Relaxed crystal structures

Cr3Pt (Pm-3n), no spin, relaxed in r2SCAN:
{"group": "Pm-3n", "cell": {"a": 4.636}, "sites": [["Pt", "2a", 0, 0, 0], ["Cr", "6c", 0.25, 0, 0.5]]}

Cr3Pt (Pm-3n), relaxed in BEEF-vdW:
{"group": "Pm-3n", "cell": {"a": 4.782}, "sites": [["Pt", "2a", 0, 0, 0], ["Cr", "6c", 0.25, 0, 0.5]]}

W3Pt (Pm-3n), relaxed in r2SCAN:
{"group": "Pm-3n", "cell": {"a": 5.006}, "sites": [["Pt", "2a", 0, 0, 0], ["W", "6c", 0.25, 0, 0.5]]}

Re2PtC (P-6m2), relaxed in r2SCAN:
{"group": "P-6m2", "cell": {"a": 2.838, "c": 7.176}, "sites": [["C", "1a", 0, 0, 0], ["Pt", "1b", 0, 0, 0.5], ["Re", "2h", "1/3", "2/3", 0.1887]]}

Mo3Pt (P21/m), relaxed in r2SCAN:
{"group": "P2_1/m", "cell": {"a": 2.705, "b": 4.48, "c": 10.295, "beta": 96.52}, "sites": [["Pt", "2e", 0.0019, 0.25, 0.0719], ["Mo", "2e", 0.6213, 0.75, 0.1772], ["Mo", "2e", 0.4259, 0.25, 0.3158], ["Mo", "2e", 0.1334, 0.75, 0.4348]]}

Tc4Pt2H (Cm), relaxed in r2SCAN:
{"group": "Cm", "cell": {"a": 14.585, "b": 2.764, "c": 4.397, "beta": 89.79}, "sites": [["Pt", "2a", 0.0556, 0, 0.25], ["Pt", "2a", 0.9458, 0, 0.7456], ["Tc", "2a", 0.3852, 0, 0.2462], ["Tc", "2a", 0.6189, 0, 0.7367], ["Tc", "2a", 0.7272, 0, 0.254], ["Tc", "2a", 0.283, 0, 0.7407], ["H", "2a", 0.1749, 0, 0.986]]}

Mo3Pt (P21/m), relaxed in r2SCAN:
{"group": "P2_1/m", "cell": {"a": 2.719, "b": 4.461, "c": 20.385, "beta": 91.68}, "sites": [["Mo", "2e", 0.0175, 0.25, 0.0393], ["Pt", "2e", 0.5181, 0.75, 0.0814], ["Pt", "2e", 0.5487, 0.25, 0.1583], ["Mo", "2e", 0.0111, 0.75, 0.2111], ["Mo", "2e", 0.2823, 0.25, 0.2816], ["Mo", "2e", 0.6365, 0.75, 0.3414], ["Mo", "2e", 0.9789, 0.25, 0.4054], ["Mo", "2e", 0.3284, 0.75, 0.4684]]}

W2MoPt (P21/m), relaxed in r2SCAN:
{"group": "P2_1/m", "cell": {"a": 2.727, "b": 4.469, "c": 20.482, "beta": 91.53}, "sites": [["Mo", "2e", 0.0182, 0.25, 0.0389], ["Pt", "2e", 0.5181, 0.75, 0.0811], ["Pt", "2e", 0.5398, 0.25, 0.1571], ["Mo", "2e", 0.0054, 0.75, 0.211], ["W", "2e", 0.2898, 0.25, 0.2798], ["W", "2e", 0.6429, 0.75, 0.3409], ["W", "2e", 0.9811, 0.25, 0.4051], ["W", "2e", 0.3287, 0.75, 0.4683]]}

W3Pt (P21/m), relaxed in r2SCAN:
{"group": "P2_1/m", "cell": {"a": 2.734, "b": 4.478, "c": 30.633, "beta": 90.7}, "sites": [["Pt", "2e", 0.0046, 0.25, 0.0264], ["W", "2e", 0.5094, 0.75, 0.0549], ["W", "2e", 0.5064, 0.25, 0.1075], ["Pt", "2e", 0.0174, 0.75, 0.1355], ["Pt", "2e", 0.016, 0.25, 0.1861], ["W", "2e", 0.5748, 0.75, 0.2226], ["W", "2e", 0.2998, 0.25, 0.2687], ["W", "2e", 0.9653, 0.75, 0.3091], ["W", "2e", 0.6444, 0.25, 0.352], ["W", "2e", 0.3149, 0.75, 0.3942], ["W", "2e", 0.9902, 0.25, 0.4365], ["W", "2e", 0.6632, 0.75, 0.4789]]}

W3Pt (P21/m), relaxed in r2SCAN:
{"group": "P2_1/m", "cell": {"a": 2.736, "b": 4.48, "c": 40.798, "beta": 91.85}, "sites": [["W", "2e", 0.0093, 0.25, 0.0198], ["Pt", "2e", 0.5199, 0.75, 0.0411], ["Pt", "2e", 0.5393, 0.25, 0.0807], ["W", "2e", 0.0505, 0.75, 0.1022], ["W", "2e", 0.0592, 0.25, 0.1417], ["Pt", "2e", 0.5773, 0.75, 0.1627], ["Pt", "2e", 0.5856, 0.25, 0.2007], ["W", "2e", 0.1545, 0.75, 0.2282], ["W", "2e", 0.8912, 0.25, 0.2627], ["W", "2e", 0.564, 0.75, 0.2931], ["W", "2e", 0.2521, 0.25, 0.3253], ["W", "2e", 0.9312, 0.75, 0.357], ["W", "2e", 0.6147, 0.25, 0.3887], ["W", "2e", 0.2958, 0.75, 0.4206], ["W", "2e", 0.9778, 0.25, 0.4523], ["W", "2e", 0.6587, 0.75, 0.4841]]}

W3Pt (P63/mmc), relaxed in r2SCAN:
{"group": "P6_3/mmc", "cell": {"a": 5.668, "c": 4.522}, "sites": [["Pt", "2c", "1/3", "2/3", 0.25], ["W", "6h", 0.8398, 0.6796, 0.25]]}
